Relaxed surfaces of LiMgH3 (R3c)

Miller indices refer to the conventional cell with roughly a = 4.9 Å, c = 13.2 Å. A slab's termination, or an adsorbate's site, needn't be the most stable one. Unless it was free, the lattice is the bulk crystal's, which may come from another functional.

A (11-26) slab (42 H, 14 Li and 14 Mg atoms), relaxed in r2SCAN with the first 25 atoms held:
70
Lattice="7.2227 0 0 -3.3758 7.8582 0 0 0 25.9192" pbc="T T F"
H 0.326 1.737 10.93
Mg 2.174 2.485 10.929
Mg 5.785 2.485 10.929
H -1.022 4.346 11.118
H -1.986 6.727 11.069
H 1.626 3.932 12.06
H 0.562 6.271 12.109
Li 0.704 0.302 12.161
Li 4.315 0.302 12.161
H 2.59 1.158 12.248
H 4.173 4.941 12.58
Mg -1.202 5.689 12.579
Mg 2.409 5.689 12.579
H 5.237 2.073 12.719
H 2.825 7.55 12.767
H -1.75 7.136 13.709
H 0.562 1.616 13.758
Li 0.939 3.506 13.811
Li 4.551 3.506 13.811
H -0.786 4.362 13.897
H 4.173 0.287 14.229
Mg 2.409 1.035 14.228
Mg 6.021 1.035 14.228
H 2.825 2.896 14.417
H 1.861 5.277 14.368
H -0.771 5.287 6.716
H 0.909 2.727 7.102
Li 0.551 6.436 7.178
H 3.899 3.27 7.494
H 4.642 0.202 7.727
H 2.146 5.682 7.657
Mg 2.146 3.856 7.764
Mg -1.653 4.155 7.806
Li 4.154 1.656 8.727
Li 0.45 1.807 8.652
H -3.236 7.809 8.737
H 6 2.699 8.923
H 4.861 5.404 8.956
Mg 2.236 7.136 9.093
H 0.195 6.332 9.192
Mg -1.553 7.121 9.326
H 2.362 1.148 9.356
H 1.46 3.592 9.502
H 5.03 0.715 10.356
H 3.944 3.073 10.472
Li 0.718 5.007 10.495
Li 4.278 4.935 10.579
H 2.571 5.861 10.555
H 5.493 2.449 15.407
Li -2.39 6.664 15.376
Li 1.16 6.712 15.436
H 3.092 7.508 15.45
H 4.412 4.826 15.558
Mg -0.915 4.188 15.928
Mg 2.576 4.174 15.861
H 1.828 0.636 16
H 0.821 3.452 15.969
H -0.493 6.087 16.113
H 4.466 0.068 17.1
H 2.373 5.661 17.138
H 3.191 3.159 17.325
Mg 2.982 7.491 17.33
Li 4.939 2.158 17.351
Mg -0.761 7.521 17.437
Li 1.275 2.069 17.617
H -2.537 6.64 17.575
H -1.471 3.893 17.682
Li 4.212 4.824 17.751
H -0.554 1.332 17.881
H 2.265 0.876 18.698

A (11-20) slab (30 H, 10 Li and 10 Mg atoms), relaxed in r2SCAN:
50
Lattice="5.2712 0 0 0.6456 7.1938 0 0 0 26.1675" pbc="T T F"
H 1.003 0.738 7.133
H 3.571 5.47 7.423
H 4.902 3.317 7.533
Li 2.982 7.1 8.029
Li 3.037 3.686 8.055
Mg 5.072 1.547 8.206
Mg 5.183 5.116 8.299
H 3.153 1.798 8.759
H 5.239 6.898 8.932
H 1.534 4.463 9.069
H 4.144 4.339 9.712
H 0.554 1.861 9.897
H 2.574 6.875 9.907
Li 0.036 0.001 10.646
Mg 2.382 1.49 10.552
Mg 2.659 5.095 10.612
Li 0.347 3.564 10.677
H 2.257 3.267 11.299
H 0.869 5.427 11.396
H 3.846 0.833 11.584
H 1.211 0.825 12.087
H 3.502 5.439 12.304
H 4.894 3.284 12.4
Li 2.632 0.001 13.077
Mg 4.981 1.503 13.077
Li 2.955 3.598 13.091
Mg 5.304 5.1 13.091
H 5.217 6.881 13.767
H 3.179 1.842 13.863
H 1.534 4.422 14.081
H 4.169 4.43 14.583
H 0.546 1.83 14.771
H 2.58 6.864 14.869
Li 0.359 3.598 15.522
Li 0.67 7.161 15.49
Mg 2.337 1.498 15.555
Mg 2.705 5.087 15.616
H 2.251 3.278 16.261
H 0.877 5.458 16.27
H 3.821 0.742 16.455
H 1.211 0.866 17.098
H 4.916 3.301 17.235
H 3.476 5.395 17.409
Mg 4.86 1.52 17.868
Mg 5.395 5.144 17.962
Li 2.715 0.089 18.113
Li 2.659 3.503 18.139
H 5.225 6.914 18.635
H 3.248 1.873 18.745
H 1.326 4.335 19.034

A (11-26) slab (42 H, 14 Li and 14 Mg atoms), relaxed in r2SCAN with the first 30 atoms held:
70
Lattice="7.2227 0 0 -3.3758 7.8582 0 0 0 24.9243" pbc="T T F"
H 5.001 0.728 10.459
H 3.938 3.067 10.508
Li 0.704 4.957 10.56
Li 4.315 4.957 10.56
H 2.59 5.812 10.647
H 0.326 1.737 10.979
Mg 2.174 2.485 10.978
Mg 5.785 2.485 10.978
H -1.986 6.727 11.118
H -1.022 4.346 11.166
H 1.626 3.932 12.109
Li 0.704 0.302 12.21
Li 4.315 0.302 12.21
H 0.562 6.271 12.157
H 2.59 1.158 12.296
H 4.173 4.941 12.628
Mg -1.202 5.689 12.627
Mg 2.409 5.689 12.627
H 5.237 2.073 12.767
H 2.825 7.55 12.816
H 0.562 1.616 13.807
H -1.75 7.136 13.758
Li 0.939 3.506 13.859
Li 4.551 3.506 13.859
H -0.786 4.362 13.946
H 4.173 0.287 14.278
Mg 2.409 1.035 14.277
Mg 6.021 1.035 14.277
H 1.861 5.277 14.417
H 2.825 2.896 14.465
H 0.035 4.609 7.123
H 1.369 2.255 7.188
Li 0.384 6.513 7.298
H 3.96 3.45 7.425
Li 4.053 6.564 7.419
H -1.4 6.942 7.355
H 2.363 5.762 7.633
Mg 1.933 3.904 7.661
H 4.683 0.218 7.831
Mg -1.522 4.059 7.949
Li 4.007 1.718 8.617
Li 0.569 1.717 8.758
H 4.902 5.392 8.934
H 3.903 7.699 8.852
H 6.041 2.573 8.98
H 0.303 6.285 9.311
Mg -1.435 7.131 9.313
Mg 2.103 7.175 9.313
H 2.36 1.124 9.517
H 1.433 3.587 9.482
Li -2.547 6.658 15.271
H 5.477 2.437 15.472
H 4.396 4.81 15.52
Li 1.247 6.586 15.458
H 3.039 7.567 15.612
H 0.792 3.52 15.919
Mg -0.991 4.249 15.928
H 1.734 0.589 15.976
Mg 2.652 4.101 16.063
H -0.521 6.11 16.061
H 2.225 5.712 17.077
Mg -0.83 7.485 17.297
H 2.956 2.814 17.429
Li 4.881 2.222 17.492
Li 0.466 2.6 17.54
Mg 2.974 7.397 17.526
H 4.286 0.092 17.624
H -1.105 3.703 17.692
H -2.437 6.891 17.981
H 6.544 1.258 18.074

A (01-12) slab (18 H, 6 Li and 6 Mg atoms), relaxed in r2SCAN with the first 10 atoms held:
30
Lattice="4.9378 0 0 0 5.2712 0 0 0 23.6743" pbc="T T F"
H 4.233 2.565 10.757
H 3.174 5.201 10.757
Li 0 0.641 11.072
Li 2.469 3.277 11.072
H 1.483 1.836 11.89
H 0.986 4.472 11.89
Mg 2.469 0.343 12.574
Mg 0 2.978 12.574
H 4.16 1.176 12.917
H 3.247 3.811 12.917
H 0.771 2.092 7.248
H 1.698 4.728 7.248
Li 0.114 0.337 7.474
Li 2.355 2.972 7.474
H 3.445 1.504 8.299
H 3.962 4.14 8.299
Mg 0.026 2.633 8.882
Mg 2.443 5.269 8.882
H 0.786 0.831 9.446
H 1.683 3.467 9.446
H 1.739 0.21 14.416
H 0.73 2.846 14.416
Li 4.854 0.879 14.585
Li 2.553 3.515 14.585
H 3.46 2.135 15.733
H 3.946 4.771 15.733
Mg 2.328 0.609 16.153
Mg 0.141 3.245 16.153
H 0.883 1.617 16.776
H 1.586 4.253 16.776

A (10-10) slab (48 H, 16 Li and 16 Mg atoms), relaxed in r2SCAN with the first 40 atoms held:
80
Lattice="4.9378 0 0 0 13.3013 0 0 0 24.5803" pbc="T T F"
H 1.691 5.876 10.011
H 3.247 12.527 10.011
Li 0 2.212 10.173
H 3.455 3.66 10.215
Mg 0 4.99 10.173
Li 0 8.863 10.173
H 1.483 10.31 10.215
Mg 0 11.641 10.173
H 1.764 1.443 10.293
H 3.174 8.093 10.293
H 0.778 3.66 11.436
H 4.16 10.31 11.436
H 3.952 1.443 11.64
Mg 2.469 2.773 11.598
Li 2.469 6.646 11.598
H 0.986 8.093 11.64
Mg 2.469 9.424 11.598
Li 2.469 13.296 11.598
H 4.233 5.876 11.719
H 0.705 12.527 11.719
H 1.691 1.443 12.862
H 3.247 8.093 12.862
Mg 0 0.556 13.024
Li 0 4.429 13.024
Mg 0 7.207 13.024
Li 0 11.079 13.024
H 3.174 3.66 13.144
H 1.483 5.876 13.066
H 1.764 10.31 13.144
H 3.455 12.527 13.066
H 4.16 5.876 14.287
H 0.778 12.527 14.287
Li 2.469 2.212 14.449
Mg 2.469 4.99 14.449
Li 2.469 8.863 14.449
Mg 2.469 11.641 14.449
H 0.986 3.66 14.491
H 3.952 10.31 14.491
H 4.233 1.443 14.569
H 0.705 8.093 14.569
H 4.293 3.956 6.534
H 0.645 10.607 6.534
Li 4.84 5.627 7.148
Li 0.098 12.278 7.148
H 1.404 1.345 7.196
H 3.534 7.996 7.196
Mg 0.143 2.644 7.452
H 1.7 5.851 7.472
Mg 4.794 9.294 7.452
H 3.238 12.502 7.472
Mg 2.483 0.539 8.631
H 3.985 1.683 8.583
Mg 2.455 7.19 8.631
H 0.952 8.334 8.583
Li 2.441 4.544 8.75
H 3.941 5.804 8.768
Li 2.496 11.195 8.75
H 0.997 12.454 8.768
H 0.81 3.632 8.909
H 4.128 10.282 8.909
H 1.421 1.333 15.713
H 3.517 7.984 15.713
Li 4.839 0.03 15.831
Li 0.098 6.681 15.831
H 3.428 3.831 15.86
H 1.51 10.482 15.86
Mg 0.087 2.777 15.951
H 1.664 5.753 15.994
Mg 4.851 9.427 15.951
H 3.274 12.404 15.994
H 4.116 1.493 17.138
H 0.822 8.143 17.138
Mg 2.293 1.248 17.342
Li 2.456 4.752 17.306
Mg 2.645 7.898 17.342
Li 2.481 11.403 17.306
H 1.425 3.055 17.515
H 3.513 9.706 17.515
H 3.275 6.336 18.033
H 1.663 12.987 18.033

A (02-21) slab (30 H, 10 Li and 10 Mg atoms), relaxed in r2SCAN with the first 20 atoms held:
50
Lattice="4.9378 0 0 -2.4689 8.9813 0 0 0 24.2641" pbc="T T F"
H -1.764 7.519 10.327
Li 0 8.298 10.33
H 3.952 0.739 10.601
Mg 2.469 2.059 10.771
H 0.778 2.96 10.752
H -0.705 5.104 11.382
Li 2.469 5.883 11.386
H 0.986 7.305 11.657
H 1.691 0.545 11.807
Mg 2.469 8.626 11.826
H 3.174 2.689 12.438
Li 0 3.468 12.441
H 1.483 4.89 12.712
Mg 0 6.211 12.882
H -1.691 7.111 12.863
H 4.233 0.274 13.493
Li 2.469 1.053 13.497
H 0.986 2.475 13.768
Mg 2.469 3.796 13.938
H -0.778 4.696 13.918
H 1.82 5.863 7.178
H 3.838 1.312 7.31
H -1.155 7.892 7.269
Li 0.117 6.376 7.358
Mg 2.494 0.267 7.788
Li 2.372 4.227 8.181
H 0.759 3.396 8.259
H -0.951 5.565 8.536
Mg 2.559 6.891 8.597
H 0.893 7.823 8.686
Li -0.094 1.874 8.88
H 1.645 0.888 9.305
H 3.428 3.155 9.529
Mg 0.042 4.424 9.707
H 1.704 5.423 9.714
Li 2.529 7.711 14.447
H 0.854 6.876 14.49
H 1.524 0.085 14.899
Mg 0.028 1.325 15.089
H 3.376 2.503 15.114
H 1.637 4.447 15.525
Li -0.159 3.977 15.825
H -1.535 6.897 15.921
Mg 0.125 7.794 15.917
H 1.543 8.976 16.08
H 0.654 2.359 16.54
Li 2.374 2.85 16.626
Mg 2.335 5.693 16.718
H 3.41 4.306 17.288
H 0.838 6.574 17.268

A (10-14) slab (48 H, 16 Li and 16 Mg atoms), relaxed in r2SCAN with the first 36 atoms held:
80
Lattice="7.2227 0 0 0 9.8757 0 0 0 24.8202" pbc="T T F"
H 2.354 0.778 10.535
H 5.965 4.16 10.535
H 2.354 5.716 10.535
H 5.965 9.098 10.535
Li 0.468 0 10.902
Li 4.08 0 10.902
Li 0.468 4.938 10.902
Li 4.08 4.938 10.902
Mg 1.938 2.469 11.334
Mg 5.549 2.469 11.334
Mg 1.938 7.407 11.334
Mg 5.549 7.407 11.334
H 0.091 1.764 11.583
H 3.702 3.174 11.583
H 0.091 6.702 11.583
H 3.702 8.112 11.583
H 4.766 0.986 12.41
H 1.154 3.952 12.41
H 4.766 5.924 12.41
H 1.154 8.89 12.41
H 2.118 1.691 13.16
H 5.73 3.247 13.16
H 2.118 6.629 13.16
H 5.73 8.185 13.16
Li 0.233 2.469 13.527
Li 3.844 2.469 13.527
Li 0.233 7.407 13.527
Li 3.844 7.407 13.527
Mg 1.702 0 13.959
Mg 5.314 0 13.959
Mg 1.702 4.938 13.959
Mg 5.314 4.938 13.959
H 7.078 0.705 14.208
H 3.467 4.233 14.208
H 7.078 5.643 14.208
H 3.467 9.171 14.208
H 5.59 1.101 7.328
H 1.978 8.775 7.328
H 6.137 3.615 7.667
H 2.526 6.26 7.667
Li 7.152 2.076 7.769
Li 3.541 7.8 7.769
H 2.465 1.927 7.854
H 6.077 7.948 7.854
Li 4.399 2.387 8.081
Li 0.788 7.489 8.081
Mg 2.162 0.214 8.618
Mg 5.773 9.661 8.618
Mg 2.173 4.89 8.812
Mg 5.785 4.985 8.812
H 0.295 0.631 8.982
H 3.939 4.217 8.974
H 0.328 5.659 8.974
H 3.907 9.245 8.982
H 5.016 1.494 9.837
H 1.405 8.382 9.837
H 1.351 3.527 9.888
H 4.962 6.349 9.888
H 0.92 3.414 15.046
H 4.531 6.461 15.046
H 4.498 1.407 15.064
H 0.886 8.469 15.064
H 5.556 4.244 15.85
H 1.945 5.632 15.85
Li 7.16 0.099 16.039
H 1.823 0.77 15.99
H 5.435 9.105 15.99
Li 3.548 9.777 16.039
Mg 5.221 2.528 16.347
Mg 1.61 7.347 16.347
Li 3.681 4.92 16.394
Li 0.07 4.956 16.394
Mg 1.491 2.573 16.63
Mg 5.103 7.303 16.63
H 6.722 1.636 16.915
H 3.11 8.239 16.915
H 3.46 2.901 16.983
H 7.071 6.975 16.983
H 0.812 3.879 17.667
H 4.423 5.997 17.667

A (10-17) slab (36 H, 12 Li and 12 Mg atoms), relaxed in r2SCAN with the first 25 atoms held:
60
Lattice="4.9378 0 0 -2.4689 10.9187 0 0 0 25.1694" pbc="T T F"
H 4.233 0.198 10.516
Li 0 7.814 10.633
H 0.778 6.051 10.691
Mg 2.469 9.344 10.699
H 1.483 1.429 11.064
H 3.174 7.611 11.385
Li 0 4.308 11.501
H 4.16 2.545 11.56
Mg 2.469 5.839 11.567
H 0.986 8.842 11.932
H 1.764 4.106 12.253
Li 0 0.803 12.369
Mg 2.469 2.333 12.435
H -1.691 9.958 12.428
H -0.986 5.337 12.8
H 3.174 0.6 13.121
Li 2.469 8.216 13.238
H 1.691 6.453 13.296
Mg 0 9.747 13.303
H 0.986 1.831 13.668
H -0.705 8.014 13.989
Li 2.469 4.711 14.106
H 3.247 2.948 14.164
Mg 0 6.241 14.172
H 1.483 9.245 14.536
H -1.717 8.909 7.172
Li 2.473 10.627 7.564
H 0.703 10.495 7.675
H 1.729 5.543 7.962
Li 2.574 7.274 8.095
Mg -0.102 8.952 8.147
H 0.886 1.005 8.44
H -0.591 7.074 8.505
H 3.35 2.269 8.892
Li 2.435 3.784 9.021
Mg 0.19 5.461 9.033
H 1.474 8.349 9.247
Li 2.474 0.665 9.332
H 0.695 3.713 9.578
Mg -0.011 1.898 9.839
H -0.821 9.466 9.777
H 3.469 5.012 10.059
H 0.835 4.46 14.92
Li 2.485 1.175 15.021
H -0.782 10.41 15.053
Mg 0.005 2.645 15.242
H 3.303 5.558 15.478
H 4.238 0.888 15.761
H 0.758 6.877 15.837
Li 0.053 8.58 15.879
Mg 2.442 10.016 15.931
H -1.593 8.417 16.21
H 1.617 2.348 16.256
Mg 2.382 3.998 16.666
H -0.784 3.546 16.812
Li -0.176 5.5 16.97
Mg 2.308 7.133 17.031
H 1.297 9.043 17.175
H 1.479 5.25 17.573
H -1.242 6.48 17.996

A (21-31) slab (42 H, 14 Li and 14 Mg atoms), relaxed in r2SCAN with the first 28 atoms held:
70
Lattice="5.2712 0 0 -1.6671 11.0696 0 0 0 25.7129" pbc="T T F"
H 1.191 1.126 10.645
Mg 0.02 5.519 10.651
H -0.071 7.411 10.942
Li 2.954 4.054 10.986
H 1.176 9.737 11.421
Mg -0.303 2.013 11.453
Li 2.631 0.548 11.788
H 1.514 5.072 11.765
H 2.565 7.647 11.973
H 3.166 2.521 12.135
H 4.149 5.183 12.249
Mg 2.978 9.576 12.255
H 4.555 0.398 12.546
Li 0.641 8.111 12.591
H 0.53 2.724 13.025
Mg 2.655 6.07 13.058
Li 0.319 4.605 13.393
H -0.799 9.129 13.369
H 1.919 0.634 13.578
H 0.853 6.578 13.739
Mg 2.333 2.563 13.86
H 1.836 9.24 13.854
Li -0.004 1.099 14.195
H 2.242 4.455 14.15
H 3.489 6.781 14.63
Mg 0.343 10.127 14.662
H 3.826 2.116 14.974
Li 3.277 8.662 14.997
H 2.029 6.695 7.07
H 4.27 4.886 7.333
H 2.798 10.099 7.279
Li 0.138 6.362 7.686
Mg 2.747 8.383 7.682
H 0.552 1.817 8.125
Mg 2.681 5.183 8.242
H -0.835 7.837 8.34
Li -0.434 3.341 8.499
Li 5.138 0.086 8.7
H 0.141 10.635 8.725
H 2.764 3.31 8.887
H 0.923 5.323 8.953
Mg 2.146 1.45 9.077
H 1.795 8.135 9.227
H 3.492 5.731 9.841
Mg 0.28 9.097 9.847
H 3.821 1.059 9.96
Li 3.281 7.564 10.337
H -0.385 3.598 10.376
H 3.752 9.443 10.468
H -0.343 4.72 15.222
H -1.52 10.603 15.245
H 1.185 2.251 15.479
Mg 0.021 6.585 15.451
H -0.189 8.503 15.709
Li 2.812 4.952 15.918
H 2.21 8.857 16.423
H 0.961 10.847 16.443
Mg -0.235 3.169 16.537
Li 2.717 1.844 16.597
H 1.608 6.315 16.561
H 3.255 3.548 16.918
Mg 2.927 10.651 16.918
H -0.956 6.564 17.293
H 4.593 1.346 17.391
Li 0.356 8.961 17.438
Mg 2.848 7.645 17.641
H 0.647 4.061 17.871
Li 0.611 5.81 18.119
H -1.387 9.393 18.08
H 1.355 7.632 18.703

A (11-23) slab (90 H, 30 Li and 30 Mg atoms), relaxed in r2SCAN with the first 60 atoms held:
150
Lattice="8.5526 0 0 -4.2763 15.2244 0 0 0 25.7535" pbc="T T F"
Li 2.851 0.47 11.201
Li 1.425 5.545 11.201
Li 0 10.619 11.201
Mg 7.127 5.054 11.474
Mg 5.702 10.129 11.474
Mg 4.276 15.204 11.474
H 0.042 1.863 12.122
H -1.383 6.938 12.122
H -2.809 12.013 12.122
H 5.54 1.965 12.304
Li 4.276 3.608 12.279
H 4.114 7.039 12.304
Li 2.851 8.683 12.279
H 2.689 12.114 12.304
Li 1.425 13.757 12.279
H 2.971 2 12.368
H 1.546 7.075 12.368
H 0.12 12.15 12.368
H 0.12 4.623 12.521
H -1.305 9.698 12.521
H -2.731 14.773 12.521
Mg 1.425 3.117 12.553
H 2.689 4.658 12.585
Mg 0 8.192 12.553
H 1.263 9.733 12.585
Mg -1.425 13.267 12.553
H -0.162 14.808 12.585
H 5.744 4.76 12.767
H 4.318 9.834 12.767
H 2.893 14.909 12.767
Li 7.127 1.671 13.358
Li 5.702 6.746 13.358
Li 4.276 11.821 13.358
Mg 4.276 1.18 13.631
Mg 2.851 6.255 13.631
Mg 1.425 11.33 13.631
H 4.318 3.064 14.279
H 2.893 8.139 14.279
H 1.467 13.214 14.279
Li 0 4.809 14.437
Li -1.425 9.884 14.437
Li -2.851 14.959 14.437
H 1.263 3.166 14.461
H 7.247 3.201 14.525
H -0.162 8.241 14.461
H 5.822 8.276 14.525
H -1.588 13.315 14.461
H 4.396 13.351 14.525
H 5.822 0.749 14.678
H -0.162 0.785 14.742
Mg 5.702 4.318 14.71
H 4.396 5.824 14.678
H -1.588 5.859 14.742
Mg 4.276 9.393 14.71
H -3.013 10.934 14.742
H 2.971 10.899 14.678
Mg 2.851 14.468 14.71
H 2.893 0.886 14.924
H 1.467 5.961 14.924
H 0.042 11.035 14.924
H -4.08 14.973 7.576
H 6.966 5.023 7.769
H -0.006 9.975 7.866
Li 1.582 11.255 7.899
Li 4.328 1.219 8.018
H 4.193 4.804 8.04
H 1.505 4.881 7.969
Li 5.795 6.632 7.956
H 2.62 9.764 8.015
H -1.28 15.02 8.025
H 1.378 15.09 7.969
Li 2.819 6.337 8.084
H 0.123 12.579 8.121
Li 7.173 0.961 8.191
H 2.846 2.337 8.172
H 1.312 7.336 8.197
H -2.748 12.175 8.174
Mg 1.551 0.967 8.337
H 0.094 2.137 8.309
Mg -0.004 5.974 8.349
Mg 4.349 13.341 8.265
H -1.249 7.437 8.358
H 2.849 12.407 8.404
H 5.781 2.305 8.507
H 4.268 7.475 8.46
Mg -1.094 11.293 8.471
Mg 5.744 4.135 8.893
Mg 1.298 8.94 9.121
Li 4.041 9.356 9.071
Mg 2.744 3.924 9.156
Mg 0.211 14.138 9.174
H 1.299 10.879 9.87
H 4.271 0.691 9.985
H 2.846 5.759 9.955
H 5.788 5.873 10.033
Li -0.013 2.432 10.141
H 1.3 0.746 10.198
H 7.275 0.862 10.177
H -0.16 5.839 10.207
Li -1.433 7.607 10.176
H -1.571 10.959 10.21
H 4.364 10.987 10.205
H 4.28 13.557 10.215
H 4.409 3.441 10.289
H 2.891 8.532 10.345
Li -2.77 12.464 10.346
H 6.923 3.503 10.377
Mg 4.196 7.031 10.406
H 5.508 8.575 10.402
Mg 2.721 12.065 10.386
H 1.538 13.572 10.445
Mg 5.663 1.821 10.466
H -1.313 13.635 10.527
H 1.475 3.55 10.56
H 0.031 8.684 10.568
Li -0.121 12.956 15.553
Mg -1.306 7.388 15.837
Mg 0.262 2.374 15.854
Mg -2.945 12.48 15.889
Li 1.749 8.114 15.994
Li 3.634 3.154 16.387
Li 5.979 1.282 16.464
H 5.41 4.198 16.543
H 0.098 4.29 16.536
H 4.101 9.537 16.548
H -1.444 9.267 16.594
H -2.803 14.378 16.636
H 2.613 14.642 16.571
Mg 2.918 0.48 16.748
Li 4.282 5.947 16.713
Li 2.874 10.914 16.692
Mg 1.51 5.607 16.763
Mg -0.068 10.556 16.754
H -1.354 11.958 16.829
H 0.193 6.975 16.898
H 1.676 1.847 16.988
H 2.785 7.003 16.972
H 1.442 9.614 16.997
H 1.219 12.059 16.985
H -0.101 14.29 17.044
H 4.336 1.641 17.128
H 7.394 2.147 17.098
H 5.835 7.016 17.089
H 4.153 12.329 17.093
H 2.906 4.522 17.18
Li 7.017 3.892 17.277
Li 5.404 8.729 17.335
Mg 1.497 13.684 17.742
Li 4.121 14.089 17.724
H 2.671 13.946 19.051
